Relaxed point defects in ZnGaGeN3 (Cc)

Each is one defect in a periodic cell, named by the atoms that it adds and removes. Nearby atoms may have rearranged, and its site needn't be the most stable one. Unless it was free, the lattice is the bulk crystal's, which may come from another functional.

N in place of one Ga atom (Ga11Ge12N37Zn12, charge -2), loosely relaxed in r2SCAN:
72
Lattice="-9.5595 0 -0.0206 -4.7797 -8.2923 -0.0103 -0.0138 0 10.335" pbc="T T T"
Zn -4.654 -6.386 0.044
Ge -6.374 -3.718 0.018
Zn -4.711 -1.061 0.03
N -3.782 -3.456 0.396
N -11.258 -6.409 1.811
N -3.429 -3.702 1.778
N -1.712 -0.866 1.84
N -7.882 -6.452 1.919
N -6.54 -3.608 1.902
N -7.894 -0.935 1.928
N -4.843 -6.599 2.049
N -9.671 -3.805 1.979
N -4.883 -1.002 2.051
Ge -11.293 -4.613 2.389
Zn -9.595 -7.374 2.538
Ge -6.408 -7.407 2.537
Zn -9.602 -1.885 2.522
Ga -3.27 -1.885 2.504
Ga -12.77 -7.406 2.558
Zn -4.926 -4.693 2.641
Ga -8.062 -4.636 2.576
Ge -6.411 -1.86 2.569
N -6.464 -7.46 4.432
N -11.285 -4.7 4.351
N -12.65 -7.402 4.502
N -7.878 -4.636 4.524
N -6.474 -1.956 4.464
N -3.078 -1.883 4.465
N -9.597 -1.752 4.537
N -9.608 -7.265 4.561
N -4.845 -4.52 4.628
Ge -11.163 -6.444 5.099
Zn -9.604 -3.689 5.105
Zn -4.782 -0.913 5.117
Ge -1.588 -0.933 5.101
Ga -7.992 -6.458 5.174
Zn -4.781 -6.442 5.194
Ge -6.39 -3.71 5.179
Ga -3.208 -3.691 5.176
Ga -7.991 -0.928 5.165
N -11.222 -6.377 6.985
N -1.626 -0.813 6.971
N -7.862 -6.462 7.108
N -9.593 -3.79 7.111
N -3.061 -3.675 7.106
N -6.428 -3.638 7.08
N -4.838 -1.058 7.104
N -7.866 -0.927 7.098
N -4.803 -6.503 7.207
Ga -12.747 -7.381 7.727
Ge -6.35 -7.367 7.743
Ge -11.129 -4.621 7.745
Zn -9.573 -1.878 7.727
Ge -6.365 -1.86 7.724
Ga -3.176 -1.833 7.726
Zn -9.551 -7.455 7.777
Ga -8 -4.629 7.755
Zn -4.667 -4.595 7.942
N -11.076 -4.768 9.548
N -3.062 -1.327 9.457
N -6.305 -7.315 9.64
N -6.449 -1.969 9.616
N -12.61 -7.403 9.657
N -7.871 -4.635 9.683
N -9.577 -1.727 9.739
N -9.585 -7.351 9.778
N -4.678 -4.426 10.064
Ge -11.111 -6.45 10.239
Ga -7.976 -6.481 10.292
Zn -9.625 -3.664 10.291
Ga -7.954 -0.92 10.314
Ge -1.572 -0.861 10.252

N in place of one Ga atom (Ga11Ge12N37Zn12, charge -4), loosely relaxed in r2SCAN:
72
Lattice="-9.5595 0 -0.0206 -4.7797 -8.2923 -0.0103 -0.0138 0 10.335" pbc="T T T"
N -4.027 -4.138 0.373
N -3.092 -3.469 0.625
N -11.265 -6.364 1.813
N -6.515 -3.646 1.824
N -1.737 -0.86 1.811
N -4.864 -6.567 1.917
N -7.914 -6.456 1.899
N -7.908 -0.93 1.902
N -9.675 -3.8 1.984
N -4.881 -1.074 1.992
Ga -12.798 -7.376 2.494
Zn -9.604 -7.433 2.507
Ge -6.412 -7.389 2.48
Ga -8.029 -4.613 2.523
Zn -9.631 -1.871 2.497
Ge -6.431 -1.914 2.505
Ga -3.252 -1.919 2.536
Zn -4.913 -4.675 2.624
Ge -11.185 -4.646 2.619
N -3.188 -3.767 2.905
N -12.655 -7.397 4.444
N -6.467 -7.442 4.383
N -6.508 -1.966 4.414
N -9.606 -7.338 4.529
N -11.083 -4.802 4.528
N -7.923 -4.646 4.483
N -9.645 -1.736 4.515
N -3.123 -1.756 4.559
N -4.95 -4.58 4.677
Ga -3.218 -3.712 4.94
Ge -11.137 -6.528 5.132
Ga -8.014 -6.463 5.127
Zn -9.565 -3.663 5.144
Ga -8.023 -0.925 5.108
Zn -4.824 -0.944 5.131
Ge -1.622 -0.896 5.119
Zn -4.804 -6.466 5.153
Ge -6.451 -3.721 5.162
N -11.248 -6.436 6.998
N -3.15 -3.735 7.016
N -6.554 -3.6 7.03
N -7.933 -0.92 7.041
N -1.689 -0.833 6.995
N -4.851 -6.611 7.123
N -7.909 -6.458 7.077
N -9.641 -3.773 7.117
N -4.898 -1.05 7.107
Ga -12.794 -7.398 7.72
Ge -6.405 -7.381 7.719
Ge -11.201 -4.627 7.664
Zn -9.63 -1.873 7.726
Ga -3.253 -1.907 7.672
Ge -6.442 -1.843 7.692
Zn -9.591 -7.452 7.786
Ga -8.059 -4.62 7.776
Zn -4.8 -4.689 7.952
N -10.995 -4.809 9.441
N -3.155 -1.524 9.467
N -12.631 -7.408 9.646
N -6.392 -7.36 9.61
N -6.524 -1.885 9.561
N -7.92 -4.584 9.692
N -9.656 -1.72 9.731
N -9.606 -7.327 9.789
Ge -6.182 -3.75 10.103
Ge -11.149 -6.424 10.223
Zn -4.663 -6.189 10.162
Ge -1.673 -0.888 10.222
Ga -7.999 -6.414 10.273
Zn -9.653 -3.667 10.285
Zn -4.808 -0.976 10.296
Ga -8.02 -0.923 10.289

N in place of one Ga atom (Ga11Ge12N37Zn12, charge +1, atomic moments summing to 0.8 μB), loosely relaxed in r2SCAN:
72
Lattice="-9.5595 0 -0.0206 -4.7797 -8.2923 -0.0103 -0.0138 0 10.335" pbc="T T T"
Ga -7.96 -6.482 -0.002
Zn -4.704 -6.424 0.012
Ge -6.343 -3.608 0.029
Ge -1.597 -1.039 0.049
Ga -8.025 -0.904 -0.009
Zn -4.858 -0.894 0.027
N -3.495 -3.426 0.189
N -3.246 -3.559 1.604
N -11.28 -6.365 1.794
N -7.892 -6.438 1.936
N -6.502 -3.572 1.895
N -7.92 -0.902 1.933
N -1.706 -0.844 1.909
N -4.861 -6.528 1.992
N -9.63 -3.772 1.957
N -4.896 -0.988 2.02
Ge -11.204 -4.598 2.373
Ga -12.8 -7.368 2.556
Zn -9.603 -7.354 2.567
Ge -6.404 -7.36 2.565
Ga -8.028 -4.62 2.584
Zn -4.852 -4.613 2.565
Zn -9.592 -1.871 2.593
Ge -6.432 -1.813 2.585
Ga -3.279 -1.783 2.574
N -11.296 -4.674 4.296
N -6.467 -7.467 4.461
N -12.687 -7.381 4.492
N -7.872 -4.622 4.518
N -6.477 -1.919 4.472
N -3.118 -1.871 4.496
N -9.623 -7.266 4.572
N -4.835 -4.501 4.565
N -9.633 -1.749 4.594
Ge -11.187 -6.438 5.067
Zn -9.591 -3.687 5.117
Ge -6.383 -3.687 5.144
Ga -8.001 -6.444 5.167
Zn -4.805 -6.419 5.195
Ga -3.211 -3.689 5.156
Ga -8.016 -0.909 5.164
Zn -4.795 -0.895 5.189
Ge -1.628 -0.943 5.155
N -11.243 -6.385 6.961
N -7.875 -6.469 7.104
N -9.571 -3.815 7.124
N -3.05 -3.735 7.091
N -6.413 -3.621 7.053
N -7.889 -0.924 7.099
N -1.722 -0.891 7.073
N -4.857 -6.538 7.246
N -4.812 -1.065 7.22
Ga -12.766 -7.384 7.708
Zn -9.576 -7.406 7.72
Ge -6.406 -7.42 7.741
Ge -11.102 -4.654 7.723
Ga -7.958 -4.64 7.731
Zn -9.579 -1.902 7.721
Ge -6.399 -1.85 7.717
Zn -4.712 -4.612 7.801
Ga -3.239 -1.971 7.792
N -11.046 -4.768 9.548
N -6.49 -7.579 9.636
N -12.655 -7.385 9.646
N -6.503 -1.904 9.614
N -9.579 -7.329 9.744
N -7.702 -4.674 9.672
N -9.633 -1.797 9.745
N -3.218 -2.155 9.893
N -4.547 -4.197 9.961
Ge -11.14 -6.455 10.231
Zn -9.523 -3.731 10.274

N in place of one Ga atom (Ga11Ge12N37Zn12, charge -1, atomic moments summing to 0.7 μB), loosely relaxed in r2SCAN:
72
Lattice="-9.5595 0 -0.0206 -4.7797 -8.2923 -0.0103 -0.0138 0 10.335" pbc="T T T"
Zn -4.668 -6.448 0.034
Ge -6.387 -3.686 0.011
Zn -4.706 -0.981 0.008
N -3.972 -3.476 0.498
N -11.252 -6.416 1.801
N -3.338 -3.734 1.787
N -1.696 -0.858 1.843
N -7.881 -6.447 1.92
N -6.531 -3.611 1.894
N -7.887 -0.937 1.926
N -4.84 -6.591 2.036
N -9.681 -3.799 1.969
N -4.866 -1.015 2.034
Ge -11.257 -4.649 2.393
Zn -9.582 -7.389 2.547
Ge -6.405 -7.401 2.541
Zn -9.597 -1.878 2.535
Ga -3.246 -1.87 2.508
Ga -12.771 -7.41 2.556
Ga -8.063 -4.63 2.574
Ge -6.401 -1.854 2.566
Zn -4.926 -4.701 2.654
N -11.294 -4.691 4.328
N -6.462 -7.453 4.436
N -12.655 -7.394 4.497
N -7.881 -4.622 4.517
N -6.466 -1.944 4.46
N -3.08 -1.874 4.465
N -9.602 -1.745 4.549
N -9.61 -7.259 4.562
N -4.843 -4.51 4.624
Ge -11.167 -6.438 5.09
Zn -9.606 -3.679 5.109
Zn -4.777 -0.906 5.131
Ge -1.594 -0.926 5.111
Ga -7.991 -6.445 5.165
Zn -4.78 -6.436 5.19
Ge -6.391 -3.696 5.168
Ga -3.209 -3.677 5.172
Ga -7.989 -0.921 5.16
N -11.229 -6.358 6.976
N -1.643 -0.808 6.992
N -7.859 -6.444 7.098
N -9.595 -3.785 7.116
N -3.063 -3.664 7.101
N -6.423 -3.622 7.072
N -4.819 -1.041 7.129
N -7.86 -0.921 7.092
N -4.802 -6.498 7.213
Ga -12.742 -7.379 7.717
Zn -9.562 -7.415 7.738
Ge -6.354 -7.355 7.727
Ge -11.135 -4.608 7.745
Ga -7.994 -4.616 7.743
Zn -9.569 -1.87 7.726
Ge -6.358 -1.845 7.718
Ga -3.174 -1.833 7.764
Zn -4.679 -4.586 7.87
N -12.603 -7.407 9.647
N -6.349 -7.368 9.624
N -11.117 -4.748 9.562
N -6.431 -1.954 9.612
N -3.046 -1.628 9.588
N -9.571 -7.33 9.749
N -7.843 -4.632 9.677
N -9.567 -1.728 9.737
N -4.681 -4.462 10.08
Ge -11.111 -6.446 10.226
Ga -7.97 -6.468 10.301
Zn -9.623 -3.664 10.277
Ga -7.952 -0.92 10.313
Ge -1.578 -0.899 10.259

N in place of one Ga atom (Ga11Ge12N37Zn12, charge -3, atomic moments summing to 0.6 μB), loosely relaxed in r2SCAN:
72
Lattice="-9.5595 0 -0.0206 -4.7797 -8.2923 -0.0103 -0.0138 0 10.335" pbc="T T T"
N -4.022 -4.616 0.197
N -3.121 -3.882 0.364
N -11.267 -6.346 1.814
N -6.489 -3.624 1.78
N -1.735 -0.847 1.839
N -7.907 -6.445 1.911
N -7.901 -0.918 1.913
N -4.865 -6.59 2.002
N -9.667 -3.78 1.976
N -4.87 -1.035 2.009
Ga -12.777 -7.377 2.534
Zn -9.613 -7.396 2.522
Ge -6.425 -7.387 2.529
Ga -8.017 -4.596 2.502
Zn -9.621 -1.856 2.522
Ge -6.414 -1.896 2.498
Zn -4.903 -4.655 2.603
Ge -11.195 -4.61 2.594
Ga -3.25 -1.845 2.606
N -3.189 -3.698 2.739
N -6.472 -7.425 4.426
N -6.501 -1.938 4.408
N -12.662 -7.375 4.474
N -9.614 -7.304 4.542
N -11.136 -4.76 4.501
N -7.918 -4.624 4.461
N -9.645 -1.709 4.536
N -3.12 -1.742 4.581
N -4.93 -4.545 4.653
Ga -3.219 -3.677 4.939
Ge -11.146 -6.488 5.129
Ga -8.021 -6.435 5.134
Ge -6.449 -3.692 5.131
Zn -9.57 -3.643 5.122
Ga -8.016 -0.908 5.12
Zn -4.797 -6.431 5.179
Zn -4.833 -0.914 5.152
Ge -1.62 -0.879 5.155
N -11.247 -6.407 6.993
N -3.139 -3.696 7.02
N -6.574 -3.569 6.998
N -1.689 -0.799 7.033
N -7.91 -6.434 7.081
N -9.645 -3.741 7.096
N -4.883 -1.033 7.134
N -7.927 -0.892 7.056
N -4.848 -6.521 7.189
Ga -12.786 -7.368 7.719
Ge -6.403 -7.341 7.725
Ge -11.19 -4.608 7.656
Zn -9.614 -1.85 7.733
Ga -3.246 -1.882 7.721
Ge -6.437 -1.823 7.699
Zn -9.59 -7.425 7.773
Ga -8.081 -4.602 7.757
Zn -4.85 -4.562 7.802
N -10.915 -4.838 9.419
N -12.616 -7.416 9.645
N -6.418 -7.376 9.621
N -6.518 -1.907 9.571
N -3.152 -1.657 9.561
N -7.93 -4.604 9.676
N -9.651 -1.707 9.742
N -9.597 -7.354 9.784
Ge -6.237 -3.773 10.062
Ge -11.129 -6.438 10.23
Zn -4.726 -6.518 10.322
Ga -8.02 -6.422 10.292
Zn -9.629 -3.648 10.29
Zn -4.808 -0.986 10.321
Ga -8.005 -0.938 10.307
Ge -1.685 -0.921 10.255

N in place of one Ge atom (Ga12Ge11N37Zn12, charge +1), loosely relaxed in r2SCAN:
72
Lattice="-9.5595 0 -0.0206 -4.7797 -8.2923 -0.0103 -0.0138 0 10.335" pbc="T T T"
Zn -4.815 -6.454 -0.002
Ge -11.164 -6.441 -0.015
Ga -7.899 -6.37 0.019
Zn -9.563 -3.637 0.003
Ga -3.321 -3.605 0.022
Ga -7.99 -1.01 0.028
Zn -4.763 -0.87 0.021
Ge -1.606 -0.922 0.002
N -11.255 -6.367 1.868
N -7.873 -6.426 1.938
N -3.134 -3.672 1.934
N -6.461 -3.612 1.913
N -7.888 -0.932 1.943
N -1.693 -0.835 1.889
N -4.826 -6.552 1.99
N -9.631 -3.8 1.983
N -4.85 -1.003 2.005
Ge -11.191 -4.607 2.533
Zn -4.853 -4.611 2.54
Ge -6.388 -1.873 2.537
Ga -12.777 -7.395 2.568
Zn -9.572 -7.377 2.58
Ge -6.383 -7.36 2.558
Ga -7.983 -4.586 2.559
Zn -9.581 -1.878 2.589
Ga -3.24 -1.841 2.595
N -11.25 -4.684 4.434
N -12.659 -7.392 4.516
N -6.458 -7.448 4.453
N -7.895 -4.614 4.519
N -6.45 -1.913 4.453
N -3.107 -1.849 4.536
N -9.613 -7.266 4.601
N -4.832 -4.522 4.58
N -9.614 -1.75 4.605
Ge -11.17 -6.448 5.124
Ge -6.386 -3.687 5.078
Ge -1.608 -0.92 5.141
Ga -7.993 -6.43 5.161
Zn -4.782 -6.434 5.172
Zn -9.578 -3.676 5.171
Ga -3.224 -3.676 5.16
Ga -7.984 -0.923 5.166
Zn -4.799 -0.894 5.179
N -11.261 -6.367 7.025
N -6.46 -3.625 6.976
N -1.699 -0.834 7.037
N -7.876 -6.432 7.122
N -3.129 -3.677 7.125
N -7.878 -0.95 7.131
N -4.824 -6.564 7.218
N -9.628 -3.806 7.219
N -4.859 -1.018 7.226
Zn -4.828 -4.635 7.649
Ga -12.76 -7.414 7.748
Zn -9.586 -7.37 7.745
Ge -6.393 -7.38 7.726
Ge -11.202 -4.618 7.728
Ga -7.971 -4.596 7.702
Zn -9.6 -1.864 7.734
Ge -6.385 -1.91 7.697
Ga -3.223 -1.842 7.75
N -6.462 -7.457 9.617
N -11.368 -4.682 9.622
N -6.467 -2.261 9.647
N -12.627 -7.448 9.692
N -7.596 -4.434 9.696
N -3.124 -1.823 9.688
N -9.642 -1.746 9.743
N -9.576 -7.17 9.761
N -5.195 -4.319 9.769
N -6.396 -3.696 9.968

N in place of one Ge atom (Ga12Ge11N37Zn12, charge -1), loosely relaxed in r2SCAN:
72
Lattice="-9.5595 0 -0.0206 -4.7797 -8.2923 -0.0103 -0.0138 0 10.335" pbc="T T T"
Zn -4.84 -6.491 0.004
Ga -7.924 -6.429 0.012
Zn -9.407 -3.66 -0.001
Ga -3.379 -3.666 0.008
N -11.257 -6.364 1.856
N -7.883 -6.45 1.944
N -3.143 -3.697 1.934
N -7.885 -0.925 1.923
N -1.696 -0.864 1.878
N -4.843 -6.57 2.008
N -9.614 -3.817 1.988
N -4.85 -1.016 2.007
N -6.446 -3.667 2.142
Ge -6.397 -7.388 2.55
Ge -11.185 -4.604 2.524
Ge -6.396 -1.904 2.524
Ga -12.776 -7.401 2.551
Zn -9.587 -7.396 2.562
Ga -7.977 -4.61 2.611
Zn -4.834 -4.646 2.618
Zn -9.563 -1.885 2.56
Ga -3.25 -1.864 2.574
N -6.474 -7.467 4.446
N -11.25 -4.675 4.433
N -12.667 -7.364 4.491
N -6.464 -1.88 4.456
N -3.1 -1.865 4.516
N -9.622 -7.247 4.578
N -7.908 -4.625 4.575
N -9.622 -1.755 4.579
N -4.834 -4.521 4.656
Ge -11.176 -6.439 5.121
Ge -6.399 -3.653 5.097
Ga -7.998 -0.899 5.138
Zn -4.798 -0.889 5.133
Ge -1.613 -0.937 5.138
Ga -8 -6.44 5.176
Zn -4.802 -6.445 5.172
Zn -9.574 -3.671 5.194
Ga -3.225 -3.676 5.182
N -11.264 -6.348 7.021
N -6.468 -3.539 7
N -1.693 -0.859 7.035
N -7.87 -6.443 7.113
N -3.123 -3.678 7.138
N -4.82 -0.986 7.123
N -7.916 -0.884 7.056
N -4.855 -6.566 7.188
N -9.601 -3.81 7.238
Ga -12.785 -7.38 7.743
Zn -9.583 -7.38 7.747
Ge -6.399 -7.4 7.724
Ge -11.186 -4.601 7.748
Ga -7.92 -4.601 7.731
Zn -4.865 -4.627 7.652
Zn -9.563 -1.859 7.738
Ge -6.395 -1.764 7.721
Ga -3.25 -1.838 7.749
N -6.439 -1.64 9.513
N -6.482 -7.525 9.614
N -11.332 -4.646 9.634
N -12.703 -7.316 9.685
N -9.597 -7.148 9.749
N -7.546 -4.609 9.687
N -5.156 -4.531 9.732
N -3.149 -1.864 9.691
N -9.611 -1.756 9.752
N -6.326 -3.952 10.122
Ge -11.191 -6.413 10.298
Ge -1.625 -0.989 10.321
Ga -7.963 -0.918 10.307
Zn -4.842 -0.867 10.323

N in place of one Ge atom (Ga12Ge11N37Zn12, charge -3), loosely relaxed in r2SCAN:
72
Lattice="-9.5595 0 -0.0206 -4.7797 -8.2923 -0.0103 -0.0138 0 10.335" pbc="T T T"
Ga -7.874 -6.275 0.011
Zn -4.919 -6.267 0.019
Ga -7.968 -0.795 0.007
Zn -4.738 -0.774 0.035
N -11.25 -6.373 1.865
N -3.125 -3.696 1.923
N -1.688 -0.864 1.883
N -4.844 -6.576 2.037
N -7.871 -6.454 1.958
N -9.61 -3.815 1.98
N -4.831 -1.02 2.032
N -7.888 -0.915 1.951
N -6.452 -3.656 2.136
Ge -11.177 -4.611 2.516
Ge -6.393 -1.913 2.519
Ga -12.777 -7.397 2.572
Zn -9.576 -7.394 2.565
Ge -6.392 -7.393 2.565
Ga -7.964 -4.605 2.595
Zn -4.839 -4.632 2.568
Zn -9.558 -1.888 2.561
Ga -3.233 -1.876 2.58
N -11.243 -4.719 4.428
N -6.471 -7.503 4.46
N -12.655 -7.412 4.516
N -6.458 -1.91 4.451
N -3.089 -1.891 4.522
N -9.627 -7.303 4.59
N -7.915 -4.672 4.556
N -4.814 -4.557 4.618
N -9.611 -1.779 4.582
Ge -11.171 -6.48 5.148
Ge -6.391 -3.696 5.068
Ga -8.005 -6.486 5.175
Zn -4.787 -6.473 5.181
Zn -9.575 -3.703 5.18
Ga -3.215 -3.71 5.175
Ga -7.974 -0.954 5.196
Ge -1.602 -0.97 5.159
Zn -4.817 -0.949 5.192
N -6.468 -3.655 6.929
N -11.257 -6.412 7.046
N -7.894 -6.536 7.098
N -3.09 -3.722 7.108
N -7.882 -1.004 7.102
N -1.682 -0.901 7.052
N -4.821 -6.658 7.17
N -9.616 -3.852 7.196
N -4.835 -1.128 7.159
Ge -6.388 -7.426 7.731
Ga -7.939 -4.673 7.68
Zn -4.834 -4.697 7.66
Ge -11.179 -4.648 7.747
Ga -12.752 -7.493 7.816
Zn -9.614 -7.52 7.817
Zn -9.549 -1.913 7.753
Ga -3.232 -1.895 7.759
Ge -6.379 -1.964 7.926
N -6.395 -0.962 9.434
N -6.483 -7.49 9.621
N -11.312 -4.614 9.634
N -7.567 -4.508 9.57
N -5.123 -4.419 9.621
N -12.814 -7.16 9.741
N -6.377 -3.644 9.693
N -3.12 -1.841 9.704
N -9.544 -7.026 9.775
N -9.582 -1.724 9.771
Ge -11.2 -6.397 10.288
Zn -9.386 -3.66 10.301
Ga -3.427 -3.666 10.306
Ge -1.605 -0.95 10.321

N in place of one Ge atom (Ga12Ge11N37Zn12, charge -2, atomic moments summing to 0.8 μB), loosely relaxed in r2SCAN:
72
Lattice="-9.5595 0 -0.0206 -4.7797 -8.2923 -0.0103 -0.0138 0 10.335" pbc="T T T"
Ga -7.924 -6.425 0.008
Zn -4.848 -6.447 0.01
Zn -4.815 -0.875 -0.005
N -7.88 -6.451 1.947
N -11.258 -6.365 1.853
N -3.14 -3.698 1.919
N -7.886 -0.918 1.925
N -1.694 -0.869 1.876
N -4.847 -6.576 2.022
N -9.612 -3.818 1.978
N -4.845 -1.01 2.013
N -6.444 -3.645 2.323
Ge -11.186 -4.602 2.512
Ga -12.779 -7.397 2.551
Zn -9.584 -7.39 2.559
Ge -6.399 -7.393 2.553
Ga -7.98 -4.609 2.617
Zn -4.826 -4.648 2.606
Zn -9.56 -1.887 2.554
Ge -6.396 -1.882 2.551
Ga -3.248 -1.872 2.567
N -11.25 -4.675 4.423
N -6.48 -7.471 4.45
N -12.671 -7.355 4.491
N -3.097 -1.866 4.509
N -6.462 -1.834 4.483
N -9.626 -7.244 4.574
N -7.927 -4.633 4.588
N -9.62 -1.751 4.575
N -4.825 -4.523 4.66
Ge -6.403 -3.641 5.048
Ge -11.177 -6.436 5.122
Zn -4.791 -0.883 5.141
Ge -1.613 -0.939 5.141
Ga -8.004 -6.443 5.182
Zn -4.807 -6.437 5.177
Zn -9.58 -3.669 5.194
Ga -3.224 -3.677 5.181
Ga -8.004 -0.885 5.153
N -11.265 -6.354 7.021
N -6.476 -3.529 6.968
N -1.69 -0.862 7.037
N -7.875 -6.458 7.11
N -3.109 -3.677 7.123
N -4.809 -0.99 7.118
N -7.925 -0.878 7.061
N -4.858 -6.57 7.179
N -9.606 -3.811 7.225
Ge -6.397 -7.4 7.73
Ge -11.185 -4.603 7.745
Ga -7.914 -4.601 7.719
Zn -4.874 -4.61 7.674
Zn -9.559 -1.866 7.741
Ge -6.393 -1.764 7.723
Ga -12.793 -7.379 7.76
Zn -9.584 -7.394 7.761
Ga -3.248 -1.847 7.753
N -6.426 -1.526 9.485
N -6.482 -7.541 9.617
N -11.327 -4.653 9.629
N -7.57 -4.652 9.645
N -12.723 -7.302 9.697
N -5.116 -4.572 9.685
N -3.142 -1.88 9.693
N -9.596 -7.154 9.758
N -9.601 -1.77 9.757
N -6.349 -3.993 10.106
Ge -11.196 -6.421 10.288
Zn -9.385 -3.686 10.313
Ga -3.427 -3.7 10.313
Ge -1.619 -1.002 10.317
Ga -7.957 -0.91 10.301

N in place of one Ge atom (Ga12Ge11N37Zn12, charge +2, atomic moments summing to 0.7 μB), loosely relaxed in r2SCAN:
72
Lattice="-9.5595 0 -0.0206 -4.7797 -8.2923 -0.0103 -0.0138 0 10.335" pbc="T T T"
Zn -4.801 -6.498 -0.005
Ge -11.16 -6.442 -0.014
Ga -7.89 -6.38 0.014
Zn -9.597 -3.625 -0.005
Ga -3.3 -3.594 0.015
Ga -7.995 -1.015 0.018
Ge -1.605 -0.92 0.001
Zn -4.735 -0.843 0.02
N -11.251 -6.371 1.866
N -7.866 -6.421 1.932
N -3.136 -3.676 1.927
N -7.885 -0.947 1.935
N -1.693 -0.834 1.886
N -4.82 -6.558 1.984
N -9.631 -3.801 1.97
N -4.846 -1.005 1.996
N -6.437 -3.632 2.196
Ge -11.191 -4.612 2.529
Ga -12.771 -7.401 2.563
Zn -9.568 -7.375 2.576
Ge -6.38 -7.363 2.558
Zn -4.792 -4.651 2.582
Ga -8.038 -4.619 2.609
Zn -9.587 -1.878 2.589
Ge -6.381 -1.811 2.595
Ga -3.233 -1.842 2.593
N -11.254 -4.685 4.427
N -12.66 -7.392 4.509
N -6.46 -7.445 4.451
N -6.454 -1.901 4.492
N -3.111 -1.846 4.531
N -9.613 -7.265 4.593
N -7.912 -4.611 4.552
N -4.835 -4.527 4.609
N -9.619 -1.749 4.599
Ge -11.172 -6.449 5.12
Ge -6.393 -3.686 5.091
Ge -1.612 -0.919 5.136
Zn -4.783 -6.454 5.168
Ga -7.996 -6.441 5.166
Zn -9.601 -3.666 5.175
Ga -3.216 -3.667 5.155
Ga -8.003 -0.913 5.174
Zn -4.791 -0.885 5.183
N -11.263 -6.364 7.019
N -6.462 -3.622 6.99
N -1.704 -0.83 7.032
N -7.878 -6.434 7.122
N -3.129 -3.669 7.12
N -7.89 -0.946 7.133
N -4.822 -6.572 7.216
N -9.644 -3.792 7.22
N -4.855 -1.006 7.223
Zn -4.809 -4.648 7.562
Ga -12.754 -7.411 7.748
Zn -9.591 -7.362 7.745
Ge -6.394 -7.381 7.723
Ge -11.209 -4.619 7.724
Ga -7.997 -4.597 7.652
Zn -9.611 -1.854 7.732
Ge -6.386 -1.887 7.666
Ga -3.223 -1.836 7.745
N -6.457 -7.458 9.613
N -11.371 -4.685 9.618
N -6.465 -2.288 9.622
N -12.615 -7.456 9.69
N -7.575 -4.421 9.683
N -3.122 -1.819 9.682
N -9.645 -1.745 9.738
N -9.57 -7.158 9.757
N -5.211 -4.317 9.786
N -6.394 -3.708 9.787

Zn in place of one N atom (Ga12Ge12N35Zn13, charge +1), loosely relaxed in r2SCAN:
72
Lattice="-9.5595 0 -0.0206 -4.7797 -8.2923 -0.0103 -0.0138 0 10.335" pbc="T T T"
Ge -11.115 -6.469 -0.024
Ga -8.025 -6.457 0.026
Zn -9.564 -3.657 0.01
Ge -6.402 -3.725 0.013
Ga -3.178 -3.698 0.032
Ga -7.968 -0.939 0.014
Zn -4.781 -0.922 0.018
Ge -1.602 -0.93 0.009
Zn -4.735 -6.134 1.47
N -11.074 -6.341 1.854
N -6.487 -3.61 1.901
N -7.853 -0.899 1.945
N -1.689 -0.758 1.893
N -8.079 -6.423 1.954
N -9.621 -3.702 2.02
N -3.073 -3.658 1.971
N -4.832 -1.071 2.026
Ga -12.641 -7.332 2.533
Ge -6.505 -7.215 2.549
Zn -9.599 -7.462 2.624
Ge -11.121 -4.603 2.556
Ga -8.049 -4.608 2.595
Zn -9.581 -1.785 2.583
Ge -6.403 -1.835 2.577
Ga -3.174 -1.799 2.607
Zn -4.779 -4.186 2.807
N -11.237 -4.694 4.447
N -12.648 -7.389 4.514
N -6.483 -7.444 4.479
N -7.893 -4.62 4.536
N -6.459 -1.949 4.469
N -3.1 -1.87 4.542
N -9.622 -7.305 4.619
N -9.619 -1.74 4.592
N -4.837 -4.511 4.698
Ge -11.154 -6.452 5.123
Ga -7.992 -0.929 5.139
Ge -1.612 -0.924 5.133
Zn -4.791 -6.466 5.163
Ga -8.02 -6.442 5.165
Zn -9.575 -3.656 5.176
Ge -6.426 -3.695 5.185
Ga -3.177 -3.677 5.219
Zn -4.793 -0.928 5.197
N -11.235 -6.368 7.01
N -1.704 -0.881 7.032
N -7.914 -6.446 7.098
N -6.475 -3.639 7.078
N -7.878 -0.984 7.079
N -9.624 -3.799 7.189
N -3.107 -3.703 7.156
N -4.841 -1.064 7.203
N -4.84 -6.601 7.286
Ga -12.682 -7.468 7.644
Zn -9.59 -7.424 7.737
Ge -6.476 -7.433 7.675
Ge -11.163 -4.628 7.737
Zn -4.804 -4.606 7.713
Ge -6.389 -1.878 7.749
Ga -8.021 -4.638 7.777
Zn -9.588 -1.877 7.753
Ga -3.223 -1.874 7.787
Zn -4.745 -6.559 9.512
N -12.558 -7.458 9.601
N -6.524 -7.486 9.587
N -11.245 -4.714 9.624
N -6.453 -1.982 9.64
N -9.612 -7.309 9.73
N -7.892 -4.64 9.71
N -3.1 -1.887 9.723
N -9.619 -1.73 9.764
N -4.838 -4.615 9.928
